Relaxed point defects in Zr4MoC5 (R-3m)

Each is one defect in a periodic cell, named by the atoms that it adds and removes. Nearby atoms may have rearranged, and its site needn't be the most stable one. Unless it was free, the lattice is the bulk crystal's, which may come from another functional.

Cu in place of one Zr atom (C45CuMo9Zr35), relaxed in r2SCAN:
90
Lattice="4.9155 8.5139 0 -9.831 0 0 -1.6385 0.946 13.3688" pbc="T T T"
Mo -9.678 0.143 0.028
Mo -3.527 5.82 0.049
Mo -4.911 3.041 0.057
Mo -1.773 8.319 0.089
C -1.655 6.657 1.133
C -8.205 0.921 1.167
C -4.952 0.945 1.169
C -1.601 0.937 1.231
C -6.547 3.789 1.225
C -3.333 3.802 1.188
C 0.031 3.775 1.186
C -4.883 6.609 1.184
C 1.66 6.617 1.23
Zr -6.579 1.86 2.54
Zr -1.659 4.75 2.475
Zr -3.295 1.88 2.559
Zr 0.006 1.868 2.599
Zr 1.64 4.738 2.586
Zr -4.902 4.766 2.65
Zr -0.026 7.589 2.581
Zr 3.332 7.575 2.557
Cu -3.283 7.569 3.213
C -8.19 2.828 3.936
C -4.908 2.844 3.922
C -1.636 2.839 3.915
C -6.542 5.679 3.943
C -0.013 5.688 3.914
C 1.627 8.52 3.915
C -3.273 5.635 3.972
C -4.945 8.544 3.992
C -1.6 8.534 3.972
Zr -4.925 0.945 5.296
Zr -1.632 0.946 5.299
Zr -8.192 0.951 5.312
Zr -6.559 3.783 5.318
Zr -3.272 3.789 5.293
Zr -0.004 3.788 5.294
Zr -4.913 6.63 5.324
Zr -1.637 6.623 5.293
Zr 1.637 6.625 5.305
C -6.55 1.901 6.692
C -3.277 1.895 6.681
C 0.002 1.899 6.689
C -4.913 4.728 6.696
C -1.632 4.727 6.681
C 1.643 4.733 6.672
C -3.273 7.567 6.688
C 0.004 7.57 6.679
C 3.274 7.568 6.685
Zr -4.921 2.844 8.049
Zr -1.627 2.844 8.029
Zr -6.549 5.675 8.047
Zr -3.278 5.68 8.044
Zr 0 5.672 8.022
Zr 1.64 8.515 8.022
Zr -8.184 2.834 8.056
Zr -4.908 8.521 8.059
Zr -1.644 8.519 8.053
C -8.187 0.945 9.445
C -4.913 0.95 9.427
C -1.634 0.951 9.419
C -6.543 3.786 9.443
C -3.28 3.78 9.431
C 0.004 3.783 9.413
C -4.903 6.618 9.444
C -1.638 6.63 9.424
C 1.641 6.625 9.408
Zr -3.266 1.887 10.714
Zr 0.001 7.56 10.713
Zr -9.811 1.907 10.79
Zr -8.183 4.734 10.764
Zr -4.894 4.745 10.804
Zr -1.631 4.73 10.785
Zr -3.279 7.545 10.806
Zr -6.568 7.58 10.799
Zr -6.554 1.897 10.889
C -1.637 2.833 12.14
C -6.57 5.691 12.136
C 0.009 5.691 12.104
C 1.6 8.526 12.133
C -4.867 2.832 12.185
C -8.217 2.883 12.165
C -3.233 5.649 12.191
C -4.924 8.52 12.156
C -1.612 8.473 12.179
Mo -3.265 3.572 13.298
Mo -0.033 3.888 13.337
Mo 1.545 6.468 13.348
Mo -1.443 6.706 13.294
Mo 0.217 9.324 13.33

Cu in place of one Mo atom (C45CuMo8Zr36), relaxed in r2SCAN:
90
Lattice="4.9155 8.5139 0 -9.831 0 0 -1.6385 0.946 13.3688" pbc="T T T"
Mo -4.756 2.918 0.01
Mo 0.109 5.789 0.018
Mo -1.74 2.685 0.085
Mo -6.355 5.565 0.095
C -8.184 0.947 1.158
C -4.909 0.941 1.213
C -1.697 1.04 1.189
C -6.531 3.825 1.2
C -3.278 3.751 1.237
C -0.011 3.779 1.216
C -4.964 6.541 1.173
C -1.602 6.639 1.22
C 1.634 6.6 1.196
Zr -6.559 1.902 2.495
Zr -1.634 4.727 2.541
Zr -3.295 7.582 2.532
Zr 3.246 7.581 2.533
Zr 0.002 1.876 2.583
Zr -4.883 4.718 2.646
Zr 1.654 4.737 2.61
Zr -0.016 7.575 2.619
Zr -3.306 1.897 2.654
C -8.205 2.841 3.917
C -4.93 2.841 3.936
C -6.555 5.681 3.938
C -3.286 5.686 3.929
C 0.011 5.681 3.94
C -4.911 8.516 3.904
C -1.644 8.513 3.925
C 1.645 8.514 3.929
C -1.639 2.829 3.952
Zr -8.192 0.947 5.3
Zr -4.93 0.945 5.332
Zr -1.641 0.949 5.325
Zr -6.559 3.787 5.327
Zr -3.265 3.788 5.342
Zr -0.002 3.783 5.317
Zr -4.921 6.63 5.306
Zr -1.641 6.627 5.313
Zr 1.639 6.623 5.327
C -6.555 1.895 6.679
C -3.276 1.893 6.692
C 0.002 1.894 6.688
C -4.916 4.734 6.691
C -1.639 4.733 6.674
C 1.638 4.731 6.69
C -3.277 7.575 6.678
C 0.001 7.572 6.689
C 3.279 7.573 6.685
Zr -3.285 5.683 8.024
Zr -1.628 8.527 8.038
Zr -8.201 2.844 8.054
Zr -4.916 2.834 8.056
Zr -1.635 2.834 8.071
Zr -6.556 5.684 8.061
Zr 0.011 5.678 8.053
Zr -4.916 8.52 8.052
Zr 1.64 8.516 8.073
C -8.2 0.955 9.441
C -4.912 0.953 9.432
C -6.552 3.79 9.44
C -3.267 3.785 9.438
C 0.002 3.781 9.446
C -4.917 6.63 9.419
C -1.624 6.622 9.428
C 1.648 6.627 9.445
C -1.633 0.951 9.462
Zr -1.681 4.773 10.731
Zr -3.24 7.577 10.724
Zr -9.814 1.882 10.837
Zr -6.555 1.9 10.79
Zr -3.267 1.878 10.838
Zr -8.211 4.706 10.815
Zr -4.919 4.732 10.761
Zr -6.541 7.58 10.826
Zr 0.032 7.572 10.821
C -3.305 5.727 12.146
C -1.626 8.517 12.126
C -8.206 2.849 12.19
C -4.919 2.838 12.152
C -1.62 2.916 12.195
C -0.018 5.65 12.166
C -6.516 5.676 12.16
C -4.831 8.449 12.185
C 1.614 8.527 12.198
Mo -5.046 1.04 13.349
Mo -0.287 3.885 13.308
Mo -4.783 6.63 13.256
Mo -3.195 9.282 13.356
Cu -6.491 9.365 13.362

Cu in place of one C atom (C44CuMo9Zr36), relaxed in r2SCAN:
90
Lattice="4.9155 8.5139 0 -9.831 0 0 -1.6385 0.946 13.3688" pbc="T T T"
Mo -6.262 0.168 0.06
Mo -0.292 0.169 0.058
Mo -3.277 5.339 0.06
C -8.193 0.976 1.213
C -4.888 0.961 1.216
C -1.665 0.961 1.218
C -6.53 3.77 1.204
C -3.277 3.753 1.216
C -0.025 3.769 1.204
C -4.941 6.607 1.213
C -1.614 6.608 1.212
C 1.639 6.651 1.204
Zr -3.277 1.892 2.549
Zr 1.638 4.73 2.474
Zr -3.277 7.568 2.474
Zr -6.563 1.897 2.648
Zr 0.008 1.897 2.645
Zr -4.924 4.735 2.648
Zr -1.63 4.735 2.647
Zr 0 7.558 2.647
Zr 3.276 7.558 2.645
C -8.193 2.831 3.93
C -4.925 2.844 3.937
C -1.63 2.844 3.935
C -6.548 5.68 3.93
C -3.277 5.666 3.932
C -0.006 5.68 3.928
C -4.925 8.519 3.933
C -1.63 8.519 3.932
C 1.638 8.504 3.935
Zr -8.193 0.939 5.327
Zr -4.914 0.948 5.328
Zr -1.639 0.946 5.33
Zr -6.557 3.786 5.322
Zr -3.278 3.782 5.328
Zr 0.005 3.785 5.325
Zr -4.91 6.626 5.327
Zr -1.645 6.626 5.329
Zr 1.64 6.617 5.325
C -6.556 1.891 6.681
C -3.276 1.891 6.673
C 0.001 1.893 6.673
C -4.916 4.732 6.681
C -1.635 4.732 6.684
C 1.635 4.732 6.674
C -3.276 7.567 6.66
C 0 7.564 6.684
C 3.277 7.567 6.673
Zr -8.181 2.84 8.033
Zr -1.648 2.843 8.034
Zr -6.55 5.665 8.033
Zr -3.28 5.661 8.035
Zr -0.001 5.677 8.035
Zr -4.918 8.516 8.048
Zr -1.627 8.524 8.035
Zr 1.63 8.52 8.034
Zr -4.918 2.839 8.059
C -8.19 0.947 9.415
C -4.916 0.943 9.417
C -1.64 0.947 9.415
C -6.556 3.785 9.418
C -3.275 3.785 9.417
C 0 3.774 9.432
C -4.915 6.619 9.415
C -1.648 6.628 9.432
C 1.647 6.627 9.432
Zr -9.83 1.962 10.687
Zr -6.614 7.533 10.687
Zr -3.217 7.533 10.686
Zr -6.537 1.902 10.789
Zr -3.293 1.901 10.787
Zr -8.202 4.735 10.794
Zr -4.916 4.71 10.789
Zr -1.628 4.736 10.796
Zr 0 7.556 10.796
C -8.179 2.838 12.14
C -1.651 2.838 12.139
C -6.547 5.664 12.14
C -3.283 5.664 12.14
C -1.632 8.525 12.14
C 1.632 8.525 12.139
C -4.914 2.837 12.17
C 0 5.676 12.207
Cu -4.916 8.514 12.477
Mo -9.83 3.549 13.351
Mo -6.747 3.896 13.364
Mo -3.084 3.894 13.362
Mo -7.989 6.739 13.351
Mo -1.841 6.739 13.352
Mo 0.001 9.238 13.362

One interstitial He atom (C35HeMo7Zr28), relaxed in r2SCAN with the lattice free:
71
Lattice="-8.2261 -2.8496 0 14.807 -2.8496 0 24.6783 -4.7493 13.4437" pbc="T T T"
Mo 4.936 -2.85 0.324
C 8.253 -4.777 1.238
C 4.922 -4.656 1.224
C 11.527 -4.712 1.238
C 6.507 -1.959 1.224
C 0 -1.9 1.193
C 3.379 -1.935 1.224
C 9.834 -1.909 1.238
Zr -0.027 -3.819 2.575
Zr 9.871 -3.799 2.625
Zr 13.158 -3.766 2.575
Zr 16.483 -3.813 2.575
Zr -3.275 -3.779 2.675
Zr 3.265 -3.796 2.675
Zr 6.591 -3.823 2.675
C 9.876 -5.705 3.96
C 13.166 -5.696 3.958
C 16.448 -5.697 3.958
C 8.219 -2.851 3.96
C 14.808 -2.854 3.958
C 4.936 -2.85 3.99
C 11.519 -2.843 3.96
Zr 14.807 -4.749 5.327
Zr 4.939 -4.756 5.356
Zr 8.228 -4.758 5.359
Zr 1.637 -4.746 5.359
Zr 11.523 -4.744 5.359
Zr 18.09 -4.749 5.356
Zr 21.392 -4.743 5.356
C 14.809 -6.653 6.71
C 18.099 -6.651 6.724
C 21.388 -6.647 6.724
C 9.871 -3.799 6.71
C 13.158 -3.799 6.71
C 16.454 -3.796 6.71
C 19.74 -3.8 6.724
Zr 9.874 -5.701 8.072
Zr 13.179 -5.689 8.086
Zr 16.435 -5.689 8.086
Zr 19.743 -5.699 8.054
Zr 23.03 -5.7 8.072
Zr 26.324 -5.696 8.072
Zr 14.807 -2.87 8.086
C 14.807 -4.749 9.374
C 19.742 -7.613 9.478
C 23.044 -7.605 9.485
C 26.323 -7.586 9.485
C 24.668 -4.756 9.485
C 18.086 -4.742 9.478
C 21.4 -4.743 9.478
Zr 18.124 -6.637 10.783
Zr 21.365 -6.632 10.783
Zr 24.678 -6.649 10.758
Zr 19.74 -3.828 10.783
Zr 14.822 -6.704 10.865
Zr 27.914 -6.634 10.865
Zr 31.3 -6.609 10.865
He 29.614 -7.599 11.484
C 24.677 -8.54 12.229
C 19.743 -5.699 12.157
C 23.041 -5.702 12.229
C 26.317 -5.705 12.229
C 27.848 -8.589 12.269
C 31.354 -8.633 12.269
C 21.414 -8.424 12.269
Mo 26.145 -7.814 13.393
Mo 32.986 -7.796 13.432
Mo 16.728 -7.647 13.393
Mo 35.984 -7.572 13.432
Mo 19.872 -7.43 13.432
Mo 22.937 -7.337 13.393

One interstitial H atom (C35HMo7Zr28), relaxed in r2SCAN with the lattice free:
71
Lattice="8.2307 2.8511 0 9.8767 11.4047 0 -16.4613 -19.0077 13.3715" pbc="T T T"
Mo 8.307 3.163 0.032
Mo 6.588 5.703 0.007
Mo 11.762 8.333 0.032
Mo 7.927 8.459 0.032
H 9.884 9.499 0.097
C 4.951 0.922 1.186
C 1.623 0.955 1.186
C 3.315 3.821 1.186
C 6.624 3.81 1.213
C 8.208 6.677 1.214
C 9.88 9.503 1.206
C 13.164 9.467 1.214
Zr 3.296 1.899 2.5
Zr 1.663 -0.974 2.599
Zr 6.601 1.921 2.599
Zr 4.964 4.736 2.606
Zr 8.236 4.777 2.606
Zr 9.855 7.601 2.599
Zr 14.795 10.441 2.606
C 1.642 -2.854 3.926
C -1.639 -2.845 3.926
C 0.009 -0.008 3.926
C 3.287 -0.002 3.93
C 4.947 2.843 3.93
C 6.588 5.701 3.944
C 9.884 5.709 3.931
Zr -1.64 -4.755 5.33
Zr 0.004 -1.902 5.316
Zr 3.296 -1.9 5.33
Zr 1.657 0.951 5.311
Zr 4.937 0.953 5.311
Zr 3.295 3.793 5.311
Zr 6.586 3.799 5.33
C -4.935 -6.653 6.678
C -1.643 -6.655 6.678
C -3.287 -3.804 6.678
C 0.004 -3.802 6.682
C 1.649 -0.953 6.682
C 3.296 1.899 6.679
C 6.589 1.899 6.682
Zr -9.869 -11.404 8.035
Zr -3.288 -5.704 8.046
Zr -1.646 -2.851 8.035
Zr 1.65 -2.857 8.035
Zr -4.942 -8.558 8.056
Zr 0.01 -5.709 8.056
Zr 3.297 0.006 8.056
C -4.938 -10.462 9.431
C -8.231 -10.449 9.431
C -6.573 -7.605 9.431
C -3.297 -7.604 9.431
C -1.639 -4.761 9.431
C 0.004 -1.902 9.421
C 3.301 -1.895 9.431
Zr -13.138 -15.229 10.77
Zr -8.24 -12.353 10.751
Zr -3.285 -9.518 10.75
Zr -1.674 -6.668 10.77
Zr -4.93 -6.62 10.77
Zr 0.013 -3.794 10.751
Zr -6.581 -9.505 10.86
C -11.491 -14.295 12.145
C -8.208 -14.214 12.145
C -1.689 -8.56 12.145
C -6.571 -11.442 12.173
C -4.908 -8.529 12.173
C -3.289 -5.704 12.219
C -0.032 -5.694 12.173
Mo -11.307 -16.168 13.309
Mo -6.679 -13.118 13.309
Mo -3.402 -7.784 13.309

One interstitial B atom (BC35Mo7Zr28), relaxed in r2SCAN with the lattice free:
71
Lattice="-8.2176 -2.8624 -0.0046 6.5762 -5.7309 -0.0333 24.6423 -4.7187 13.3707" pbc="T T T"
Mo -3.521 -5.643 0.047
Mo -5.073 -2.923 -0.005
Mo 1.772 -2.799 0.007
Mo 3.298 -5.382 0.106
B -1.655 -1.422 0.378
C 3.482 -7.545 1.081
C -0.215 -1.859 1.103
C 0.053 -7.648 1.231
C -1.672 -4.854 1.219
C 1.658 -4.728 1.188
C 4.832 -4.668 1.239
C 3.268 -1.888 1.274
Zr 1.651 -6.648 2.573
Zr 8.21 -6.642 2.572
Zr -3.308 -3.776 2.619
Zr 0 -3.799 2.577
Zr 6.556 -3.806 2.579
Zr 4.913 -6.599 2.699
Zr 3.249 -3.739 2.69
C 4.921 -8.557 3.924
C 8.178 -8.565 3.911
C 9.863 -5.689 3.909
C 8.223 -2.835 3.929
C 3.273 -5.691 3.964
C 6.573 -5.708 3.955
C 4.932 -2.821 3.956
Zr 6.565 -7.608 5.32
Zr 9.855 -7.602 5.328
Zr 13.151 -7.612 5.296
Zr 16.416 -7.618 5.314
Zr 11.493 -4.751 5.33
Zr 8.211 -4.74 5.323
Zr 4.927 -4.73 5.357
C 9.855 -9.524 6.665
C 13.153 -9.527 6.663
C 8.219 -6.661 6.672
C 11.501 -6.664 6.677
C 14.784 -6.665 6.676
C 9.858 -3.795 6.695
C 13.139 -3.798 6.703
Zr 11.517 -8.572 8.027
Zr 14.783 -8.58 8.049
Zr 18.079 -8.585 8.01
Zr 21.369 -8.576 8.025
Zr 9.859 -5.704 8.037
Zr 13.146 -5.714 8.046
Zr 16.427 -5.721 8.018
C 14.793 -10.491 9.411
C 18.067 -10.495 9.408
C 13.159 -7.634 9.449
C 16.419 -7.634 9.431
C 19.742 -7.614 9.415
C 14.785 -4.77 9.431
C 18.089 -4.768 9.408
Zr 23.027 -9.609 10.66
Zr 26.3 -9.534 10.743
Zr 18.104 -6.698 10.679
Zr 16.452 -9.543 10.757
Zr 19.718 -9.536 10.75
Zr 14.805 -6.659 10.796
Zr 21.356 -6.673 10.815
C 23.072 -11.482 12.11
C 19.685 -11.374 12.115
C 24.637 -8.661 12.115
C 21.376 -8.643 12.135
C 18.072 -8.537 12.107
C 19.682 -5.717 12.171
C 23.034 -5.68 12.261
Mo 23.054 -8.193 13.218
Mo 24.717 -10.739 13.257
Mo 16.68 -7.525 13.287

One interstitial O atom (C35Mo7OZr28), relaxed in r2SCAN with the lattice free:
71
Lattice="8.2834 2.8449 0.0269 1.6468 8.5629 0.0177 -16.5138 -18.9922 13.3681" pbc="T T T"
Mo 7.953 8.606 0.043
Mo 6.877 5.825 0.074
Mo 0.07 0.398 0.156
C 1.231 6.956 0.711
C 1.604 0.933 1.243
C 4.901 0.93 1.241
C 3.371 3.768 1.216
C 5.03 6.613 1.24
C 0.044 3.881 1.284
C 6.766 3.909 1.285
O 2.285 6.353 1.327
Zr -1.666 -0.867 2.63
Zr 3.342 1.9 2.584
Zr 5.053 4.759 2.608
Zr 0.048 1.956 2.737
Zr 1.666 4.719 2.7
Zr -1.612 4.784 2.674
Zr 1.736 -0.922 2.755
C -1.608 -2.82 3.941
C -3.269 0.004 3.931
C 1.699 -2.842 3.975
C 0.041 -0.003 3.96
C 3.349 -0.006 3.982
C -1.623 2.869 3.982
C 1.706 2.884 3.99
Zr -4.924 -4.747 5.363
Zr -1.616 -4.743 5.389
Zr -3.277 -1.884 5.359
Zr 0.041 -1.899 5.356
Zr -4.93 0.965 5.35
Zr -1.633 0.968 5.377
Zr 1.704 0.97 5.398
C -1.615 -6.655 6.71
C -4.931 -6.65 6.697
C -6.591 -3.793 6.714
C -3.272 -3.79 6.696
C 0.041 -3.802 6.724
C -4.933 -0.942 6.71
C -1.621 -0.941 6.716
Zr -8.248 -2.847 8.025
Zr -4.945 -8.551 8.071
Zr -8.23 -8.55 8.064
Zr -6.596 -5.703 8.06
Zr -3.281 -5.71 8.055
Zr -4.944 -2.832 8.067
Zr -1.614 -2.847 8.053
C -9.906 -7.606 9.42
C -3.304 -7.618 9.449
C -8.239 -4.743 9.44
C -4.936 -10.463 9.452
C -8.243 -10.442 9.45
C -6.581 -7.607 9.48
C -4.937 -4.747 9.462
Zr -11.542 -12.371 10.686
Zr -8.265 -12.341 10.748
Zr -9.914 -9.554 10.698
Zr -3.283 -3.805 10.67
Zr -8.269 -6.691 10.806
Zr -4.951 -6.628 10.811
Zr -6.585 -9.479 10.938
C -11.538 -14.337 12.112
C -9.967 -11.443 12.107
C -8.433 -8.552 12.143
C -8.203 -14.167 12.164
C -13.141 -11.424 12.223
C -6.5 -11.409 12.217
C -11.555 -8.539 12.171
Mo -11.758 -16.401 13.224
Mo -12.856 -13.598 13.287
Mo -14.911 -15.85 13.352
Mo -11.565 -10.789 13.358

One interstitial F atom (C35FMo7Zr28), relaxed in r2SCAN with the lattice free:
71
Lattice="8.2831 2.8525 0.0238 1.6519 8.571 0.0393 -16.5397 -18.9811 13.306" pbc="T T T"
Mo 5.272 2.946 0.131
C 1.57 5.044 0.145
Mo 3.742 5.536 0.076
Mo 6.809 5.69 0.059
C -0.129 3.836 1.234
C 3.507 3.84 1.245
C 1.628 0.97 1.29
C 4.988 1.02 1.28
C 6.685 3.839 1.314
C 4.954 6.662 1.257
F 0.015 -1.496 1.528
Zr 1.653 4.758 2.547
Zr 0.019 1.962 2.638
Zr 3.335 1.993 2.613
Zr 4.964 -0.882 2.663
Zr 5.007 4.838 2.736
Zr -1.698 -0.847 2.777
Zr 1.734 -0.843 2.756
C -1.625 -2.795 3.927
C 1.656 -2.796 3.936
C 1.673 2.967 3.942
C -3.301 0.068 3.989
C 0.018 0.059 4.01
C 3.319 0.06 3.992
C -1.64 2.936 4.002
Zr -1.638 -4.696 5.337
Zr -4.946 -4.693 5.374
Zr 1.663 -4.696 5.351
Zr -3.315 -1.84 5.39
Zr 0.014 -1.847 5.358
Zr -1.639 1.026 5.406
Zr 1.674 1.03 5.395
C -4.965 -6.604 6.692
C -1.639 -6.605 6.692
C -6.614 -3.747 6.708
C -3.296 -3.745 6.703
C 0.011 -3.748 6.71
C -4.958 -0.893 6.713
C -1.648 -0.895 6.738
Zr -9.921 -11.372 8.023
Zr -8.274 -8.519 8.049
Zr -4.958 -8.522 8.048
Zr -6.625 -5.661 8.029
Zr -3.301 -5.659 8.048
Zr -4.964 -2.79 8.093
Zr -1.649 -2.802 8.064
C -8.274 -10.413 9.43
C -9.922 -7.575 9.442
C -6.615 -7.599 9.436
C -3.304 -7.574 9.438
C -8.278 -4.701 9.445
C -4.965 -10.433 9.452
C -4.953 -4.695 9.451
Zr -13.225 -15.228 10.709
Zr -8.286 -12.361 10.716
Zr -11.567 -12.346 10.727
Zr -9.983 -9.48 10.735
Zr -4.99 -6.616 10.704
Zr -6.611 -9.443 10.83
Zr -8.281 -6.629 10.758
C -8.232 -14.219 12.048
C -11.496 -14.267 12.119
C -11.658 -8.576 12.147
C -6.575 -11.452 12.176
C -13.266 -11.346 12.209
C -9.987 -11.346 12.154
C -8.232 -8.53 12.249
Mo -14.883 -16.301 13.281
Mo -8.221 -15.802 13.297
Mo -11.9 -10.362 13.33
Mo -8.751 -10.373 13.335

One interstitial N atom (C35Mo7NZr28), relaxed in r2SCAN with the lattice free:
71
Lattice="8.2439 2.8341 -0.0172 1.623 8.5767 0.0295 -16.4919 -18.9627 13.4303" pbc="T T T"
Mo 4.668 8.351 0.032
Mo 6.424 5.837 0.059
Mo 7.842 8.488 0.146
C 1.62 6.129 0.6
C 4.938 0.919 1.236
C 1.641 0.988 1.223
C 3.343 3.767 1.24
C 6.597 3.861 1.244
C -0.151 3.911 1.289
C 4.848 6.659 1.299
N 1.509 7.131 1.421
Zr 3.29 1.941 2.595
Zr -0.049 2.002 2.615
Zr 1.652 -0.91 2.693
Zr 4.882 -0.931 2.709
Zr 1.57 4.757 2.66
Zr 4.899 4.794 2.678
Zr -1.688 -0.865 2.771
C -1.659 -2.804 3.976
C 1.609 -2.829 3.954
C 3.256 0.039 3.996
C -3.342 0.062 4.015
C -0.028 0.055 4.013
C -1.687 2.912 4.017
C 1.614 2.922 3.966
Zr -4.964 -4.71 5.413
Zr -1.66 -4.728 5.377
Zr 1.635 -4.734 5.362
Zr -0.015 -1.862 5.385
Zr -3.334 -1.849 5.412
Zr -1.677 1.01 5.415
Zr 1.621 1.004 5.38
C -4.959 -6.622 6.724
C -1.648 -6.631 6.724
C -3.309 -3.766 6.74
C -0.012 -3.773 6.73
C -6.609 -3.755 6.76
C -4.968 -0.895 6.764
C -1.667 -0.908 6.762
Zr -9.873 -11.376 8.1
Zr -8.237 -8.537 8.116
Zr -4.947 -8.544 8.094
Zr -6.604 -5.664 8.093
Zr -3.292 -5.678 8.084
Zr -4.966 -2.8 8.126
Zr -1.652 -2.817 8.07
C -8.236 -10.423 9.515
C -4.94 -10.447 9.481
C -9.867 -7.586 9.491
C -6.583 -7.583 9.503
C -3.299 -7.589 9.489
C -8.254 -4.704 9.505
C -4.945 -4.727 9.479
Zr -4.949 -6.643 10.725
Zr -11.517 -12.36 10.801
Zr -8.177 -12.345 10.843
Zr -11.493 -6.601 10.764
Zr -8.241 -6.604 10.786
Zr -9.904 -9.494 10.85
Zr -6.608 -9.507 10.973
C -11.448 -14.277 12.14
C -6.469 -11.574 12.139
C -8.173 -14.209 12.19
C -9.968 -11.363 12.242
C -11.573 -8.507 12.25
C -13.205 -11.335 12.267
C -8.276 -8.476 12.298
Mo -14.529 -16.175 13.281
Mo -11.268 -15.986 13.421
Mo -8.221 -15.721 13.405
Mo -12.999 -13.561 13.412
